Relaxed surfaces of YPd2In (I4/mmm)

Miller indices refer to the conventional cell with roughly a = 4.8 Å, c = 13.7 Å. A slab's termination, or an adsorbate's site, needn't be the most stable one. Unless it was free, the lattice is the bulk crystal's, which may come from another functional.

A (114) slab (8 In, 16 Pd and 8 Y atoms), relaxed in RPBE with the first 16 atoms held:
32
Lattice="6.8026 0 0 3.4013 9.7793 0 0 0 22.7364" pbc="T T F"
In 6.803 1.541 10.111
Pd 1.701 4.022 10.146
Pd 5.102 4.022 10.146
Y 3.401 6.412 10.094
Pd 5.102 8.912 10.146
Pd 8.503 8.912 10.146
Y 3.401 1.632 10.199
In 6.803 6.503 10.182
Y 6.803 4.046 12.537
Pd 1.701 1.656 12.59
Pd 5.102 1.656 12.59
In 3.401 4.137 12.625
Pd 5.102 6.546 12.59
Pd 8.503 6.546 12.59
Y 3.401 9.045 12.643
In 6.803 8.954 12.555
Y 6.803 8.735 7.647
In 3.401 3.871 7.662
In 3.401 8.964 7.712
Y 6.803 4.012 7.757
Pd 4.964 6.397 7.791
Pd 8.641 6.397 7.791
Pd 1.783 1.48 7.869
Pd 5.019 1.48 7.869
Pd 1.618 4.198 14.867
Pd 5.184 4.198 14.867
Pd 4.964 9.061 14.945
Pd 8.641 9.061 14.945
Y 3.401 1.666 14.98
In 3.401 6.493 15.025
In 6.803 1.808 15.074
Y 6.803 6.723 15.09

A (114) slab (8 In, 16 Pd and 8 Y atoms), relaxed in RPBE with the first 16 atoms held:
32
Lattice="6.8026 0 0 3.4013 9.7793 0 0 0 22.7364" pbc="T T F"
In 3.401 3.871 6.412
Y 6.803 8.735 6.397
Y 6.803 4.012 6.507
Pd 4.964 6.397 6.541
Pd 8.641 6.397 6.541
In 3.401 8.964 6.462
Pd 1.783 1.48 6.619
Pd 5.019 1.48 6.619
Y 3.401 6.412 8.844
In 6.803 1.541 8.861
Y 3.401 1.632 8.949
Pd 1.701 4.022 8.896
Pd 5.102 4.022 8.896
In 6.803 6.503 8.932
Pd 5.102 8.912 8.896
Pd 8.503 8.912 8.896
Y 6.803 4.032 11.3
In 3.401 4.211 11.359
Pd 5.19 6.62 11.368
Pd 8.416 6.62 11.368
In 6.803 9.023 11.444
Y 3.401 9.134 11.369
Pd 1.859 1.7 11.515
Pd 4.944 1.7 11.515
Pd 1.64 4.231 13.615
Pd 5.163 4.231 13.615
In 3.401 6.542 13.74
Pd 4.928 9.088 13.717
Pd 8.677 9.088 13.717
Y 3.401 1.719 13.908
In 6.803 1.852 13.853
Y 6.803 6.742 13.881

A (114) slab with H added as an adsorbate (1 H, 8 In, 16 Pd and 8 Y atoms), relaxed in RPBE with the first 16 atoms held:
33
Lattice="6.8026 0 0 3.4013 9.7793 0 0 0 22.7364" pbc="T T F"
In 3.401 3.871 6.412
Y 6.803 8.735 6.397
Y 6.803 4.012 6.507
Pd 4.964 6.397 6.541
Pd 8.641 6.397 6.541
In 3.401 8.964 6.462
Pd 1.783 1.48 6.619
Pd 5.019 1.48 6.619
Y 3.401 6.412 8.844
In 6.803 1.541 8.861
Y 3.401 1.632 8.949
Pd 1.701 4.022 8.896
Pd 5.102 4.022 8.896
In 6.803 6.503 8.932
Pd 5.102 8.912 8.896
Pd 8.503 8.912 8.896
Y 6.803 4.026 11.31
In 3.401 4.214 11.373
Pd 5.193 6.623 11.381
Pd 8.412 6.623 11.381
In 6.803 8.993 11.374
Y 3.401 9.128 11.404
Pd 1.872 1.672 11.522
Pd 4.93 1.672 11.522
Pd 1.631 4.239 13.622
Pd 5.171 4.239 13.622
In 3.401 6.553 13.741
In 6.803 1.846 13.836
Pd 4.948 9.105 13.821
Pd 8.657 9.105 13.821
Y 3.401 1.723 13.939
Y 6.803 6.75 13.921
H 6.803 9.126 14.49

A (114) slab with H added as an adsorbate (1 H, 8 In, 16 Pd and 8 Y atoms), relaxed in RPBE with the first 16 atoms held:
33
Lattice="6.8026 0 0 3.4013 9.7793 0 0 0 22.7364" pbc="T T F"
In 3.401 3.871 6.412
Y 6.803 8.735 6.397
Y 6.803 4.012 6.507
Pd 4.964 6.397 6.541
Pd 8.641 6.397 6.541
In 3.401 8.964 6.462
Pd 1.783 1.48 6.619
Pd 5.019 1.48 6.619
Y 3.401 6.412 8.844
In 6.803 1.541 8.861
Y 3.401 1.632 8.949
Pd 1.701 4.022 8.896
Pd 5.102 4.022 8.896
In 6.803 6.503 8.932
Pd 5.102 8.912 8.896
Pd 8.503 8.912 8.896
Y 6.803 4.049 11.287
In 3.401 4.227 11.441
Pd 5.191 6.631 11.374
Pd 8.414 6.631 11.374
In 6.803 9.045 11.436
Y 3.401 9.138 11.36
Pd 1.872 1.737 11.537
Pd 4.931 1.737 11.537
Pd 1.529 4.21 13.689
Pd 5.274 4.21 13.689
In 3.401 6.488 13.748
Pd 4.902 9.072 13.739
Pd 8.703 9.072 13.739
In 6.803 1.743 13.788
Y 3.401 1.657 13.917
Y 6.803 6.832 13.882
H 6.803 4.576 14.626

A (114) slab with CO added as an adsorbate (1 C, 8 In, 1 O, 16 Pd and 8 Y atoms), relaxed in RPBE with the first 16 atoms held:
34
Lattice="6.8026 0 0 3.4013 9.7793 0 0 0 22.7364" pbc="T T F"
In 3.401 3.871 6.412
Y 6.803 8.735 6.397
Y 6.803 4.012 6.507
Pd 4.964 6.397 6.541
Pd 8.641 6.397 6.541
In 3.401 8.964 6.462
Pd 1.783 1.48 6.619
Pd 5.019 1.48 6.619
Y 3.401 6.412 8.844
In 6.803 1.541 8.861
Y 3.401 1.632 8.949
Pd 1.701 4.022 8.896
Pd 5.102 4.022 8.896
In 6.803 6.503 8.932
Pd 5.102 8.912 8.896
Pd 8.503 8.912 8.896
Y 6.803 4.039 11.296
In 3.401 4.21 11.343
Pd 5.194 6.639 11.366
Pd 8.411 6.639 11.366
Y 3.401 9.143 11.382
Pd 1.887 1.69 11.527
Pd 4.916 1.69 11.527
In 6.803 9.021 11.467
Pd 1.661 4.204 13.594
Pd 5.142 4.204 13.594
In 3.401 6.502 13.717
In 6.803 1.861 13.796
Pd 4.846 9.071 13.823
Pd 8.759 9.071 13.823
Y 3.401 1.724 14.028
Y 6.803 6.725 13.961
C 6.803 8.947 14.93
O 3.401 0.132 15.736

A (114) slab with CO added as an adsorbate (1 C, 8 In, 1 O, 16 Pd and 8 Y atoms), relaxed in RPBE with the first 16 atoms held:
34
Lattice="6.8026 0 0 3.4013 9.7793 0 0 0 22.7364" pbc="T T F"
In 3.401 3.871 6.412
Y 6.803 8.735 6.397
Y 6.803 4.012 6.507
Pd 4.964 6.397 6.541
Pd 8.641 6.397 6.541
In 3.401 8.964 6.462
Pd 1.783 1.48 6.619
Pd 5.019 1.48 6.619
Y 3.401 6.412 8.844
In 6.803 1.541 8.861
Y 3.401 1.632 8.949
Pd 1.701 4.022 8.896
Pd 5.102 4.022 8.896
In 6.803 6.503 8.932
Pd 5.102 8.912 8.896
Pd 8.503 8.912 8.896
Y 6.767 4.022 11.304
In 3.365 4.208 11.372
Pd 5.156 6.598 11.372
Pd 8.383 6.621 11.362
In 6.77 8.997 11.421
Y 3.417 9.131 11.413
Pd 1.841 1.689 11.469
Pd 4.89 1.675 11.542
Pd 1.565 4.22 13.624
Pd 5.124 4.203 13.609
In 3.333 6.499 13.728
Pd 8.638 9.065 13.653
In 6.734 1.83 13.833
Y 3.293 1.649 13.91
Y 6.719 6.75 13.902
Pd 4.748 9.054 14.333
C 5.579 8.992 16.057
O 5.861 9.012 17.189
